Relaxed structures: Fd-3m ZnRh2O4(100) on Fd-3m Si(100)

2 cells of ZnRh2O4(100) on 5 of Si(100), with [010] along [01-3]; the film is strained by +1.0% and +1.0% in the plane and −1.2% along its normal. The learned potential PET-MAD placed the film on the substrate, for up to three pairs of terminations. DFT then relaxed up to 6 Å on each side of the interface, with the rest of the substrate held and the rest of the film rigid, and the same atoms of each slab alone.

The strained slab of Fd-3m ZnRh2O4(100) alone (88 O, 44 Rh and 22 Zn atoms), relaxed in r2SCAN+rVV10:
154
Lattice="3.8403 7.6806 0 -7.6806 3.8403 0 0 0 38.4" pbc="T T F"
O -2.555 5.895 7.447
O 3.205 7.815 7.447
Rh -4.229 6.619 7.721
Rh 1.532 8.54 7.721
O -5.995 7.162 7.827
O -0.234 9.082 7.827
Zn -7.172 3.728 8.87
Zn -1.412 5.648 8.87
Rh 1.357 3.417 9.691
O -4.441 6.395 9.695
O 1.32 8.315 9.695
Rh -0.563 9.178 9.691
O 0.34 1.619 9.821
Rh -1.584 2.397 9.764
O -3.407 3.215 9.836
O -0.543 4.226 9.781
O 2.353 5.136 9.836
O -1.58 7.379 9.821
Rh -3.504 8.158 9.764
O -2.463 9.987 9.781
Zn -3.921 4.766 10.83
Zn 1.84 6.686 10.83
Rh 0.377 1.558 11.842
O -1.395 2.578 11.787
O 1.19 3.43 11.793
Rh -0.583 4.433 11.837
Rh -1.543 7.319 11.842
O -3.316 8.338 11.787
O -0.73 9.191 11.793
Rh -2.503 10.193 11.837
O -5.531 4.394 11.906
O -2.377 5.441 11.895
O 0.23 6.314 11.906
O 3.384 7.361 11.895
Zn -3.007 2.049 12.879
Zn -4.927 7.809 12.879
O 0.412 1.439 13.879
Rh -5.388 4.45 13.939
O -0.625 4.582 13.88
Rh -2.507 5.41 13.94
Rh 0.373 6.37 13.939
O -1.508 7.2 13.879
Rh 3.254 7.33 13.94
O -2.545 10.342 13.88
O -3.506 3.623 14
O 2.255 5.543 14
O -4.39 6.239 13.998
O 1.371 8.159 13.998
Zn -0.106 3.01 14.991
Zn -2.026 8.77 14.991
Rh -3.466 3.493 16.041
O -5.256 4.491 15.982
O -2.639 5.374 15.982
Rh 2.294 5.413 16.041
Rh -4.428 6.373 16.041
O 0.505 6.411 15.982
O 3.121 7.294 15.982
Rh 1.333 8.293 16.041
O -1.678 2.494 16.102
O 1.465 3.531 16.102
O -3.599 8.255 16.102
O -0.455 9.291 16.102
Zn -6.826 3.972 17.092
Zn -1.066 5.892 17.092
Rh -1.548 2.53 18.143
O -3.428 3.359 18.083
Rh 1.334 3.49 18.143
O 2.332 5.279 18.083
O -4.466 6.502 18.083
Rh -3.468 8.291 18.143
O 1.295 8.422 18.083
Rh -0.587 9.251 18.143
O 0.335 1.703 18.203
O -0.549 4.319 18.201
O -1.586 7.463 18.203
O -2.47 10.079 18.201
Zn -3.946 4.93 19.195
Zn 1.814 6.85 19.195
Rh 0.374 1.572 20.244
O -1.415 2.571 20.185
O 1.201 3.454 20.186
Rh -0.587 4.452 20.245
Rh -1.546 7.333 20.244
O -3.336 8.331 20.185
O -0.719 9.214 20.186
Rh -2.507 10.213 20.245
O -5.519 4.415 20.305
O -2.375 5.451 20.305
O 0.242 6.335 20.305
O 3.385 7.371 20.305
Zn -2.986 2.052 21.296
Zn -4.906 7.812 21.296
O 0.412 1.439 22.286
Rh -5.388 4.45 22.346
O -0.625 4.582 22.287
Rh -2.507 5.41 22.347
Rh 0.373 6.37 22.346
O -1.508 7.2 22.286
Rh 3.254 7.33 22.347
O -2.545 10.342 22.287
O -3.506 3.623 22.407
O 2.255 5.543 22.407
O -4.39 6.239 22.405
O 1.371 8.159 22.405
Zn -0.106 3.01 23.398
Zn -2.026 8.77 23.398
Rh -3.466 3.493 24.448
O -5.256 4.491 24.389
O -2.639 5.374 24.389
Rh 2.294 5.413 24.448
Rh -4.428 6.373 24.448
O 0.505 6.411 24.389
O 3.121 7.294 24.389
Rh 1.333 8.293 24.448
O -1.678 2.494 24.509
O 1.465 3.531 24.509
O -3.599 8.255 24.509
O -0.455 9.291 24.509
Zn -6.831 3.988 25.503
Zn -1.071 5.909 25.503
Rh -1.552 2.533 26.542
O -3.432 3.364 26.486
O 2.328 5.284 26.486
O -4.482 6.517 26.483
Rh -3.472 8.294 26.542
O 1.278 8.437 26.483
O 0.324 1.718 26.592
Rh 1.322 3.493 26.552
O -0.538 4.303 26.582
O -1.597 7.479 26.592
Rh -0.599 9.253 26.552
O -2.458 10.064 26.582
Zn -4.113 4.903 27.566
Zn 1.647 6.823 27.566
O -1.471 2.577 28.561
O 1.124 3.456 28.619
O -5.627 4.382 28.608
Rh -0.685 4.485 28.641
O 0.133 6.302 28.608
O -3.391 8.338 28.561
O -0.796 9.216 28.619
Rh -2.605 10.245 28.641
Rh 0.32 1.538 28.687
O -2.447 5.427 28.655
Rh -1.6 7.298 28.687
O 3.313 7.347 28.655
Zn -3.172 2.34 29.542
Zn -5.092 8.1 29.542
O 0.15 1.133 30.55
Rh -2.292 5.138 30.643
O -1.77 6.893 30.55
Rh 3.469 7.058 30.643
O -3.01 3.482 30.982
O -4.931 9.243 30.982
